Relaxed crystal structures

TlY5Se8 (I-4), relaxed in r2SCAN+rVV10:
{"group": "I-4", "cell": {"a": 8.844, "c": 8.677}, "sites": [["Tl", "2a", 0, 0, 0], ["Y", "2d", 0, 0.5, 0.75], ["Y", "8g", 0.36, 0.758, 0.8733], ["Se", "8g", 0.0655, 0.8121, 0.6845], ["Se", "8g", 0.92, 0.3345, 0.0586]]}

TlY3Se5 (P21/m), relaxed in r2SCAN+rVV10:
{"group": "P2_1/m", "cell": {"a": 14.219, "b": 4.089, "c": 11.858, "beta": 127.31}, "sites": [["Tl", "2e", 0.3226, 0.75, 0.0493], ["Y", "2e", 0.044, 0.25, 0.1708], ["Y", "2e", 0.1478, 0.75, 0.5405], ["Y", "2e", 0.393, 0.25, 0.5311], ["Se", "2e", 0.1183, 0.25, -0.0032], ["Se", "2e", 0.2159, 0.75, 0.3518], ["Se", "2e", 0.4401, 0.25, 0.3242], ["Se", "2e", 0.6859, 0.75, 0.3013], ["Se", "2e", 0.9778, 0.25, 0.3482]]}
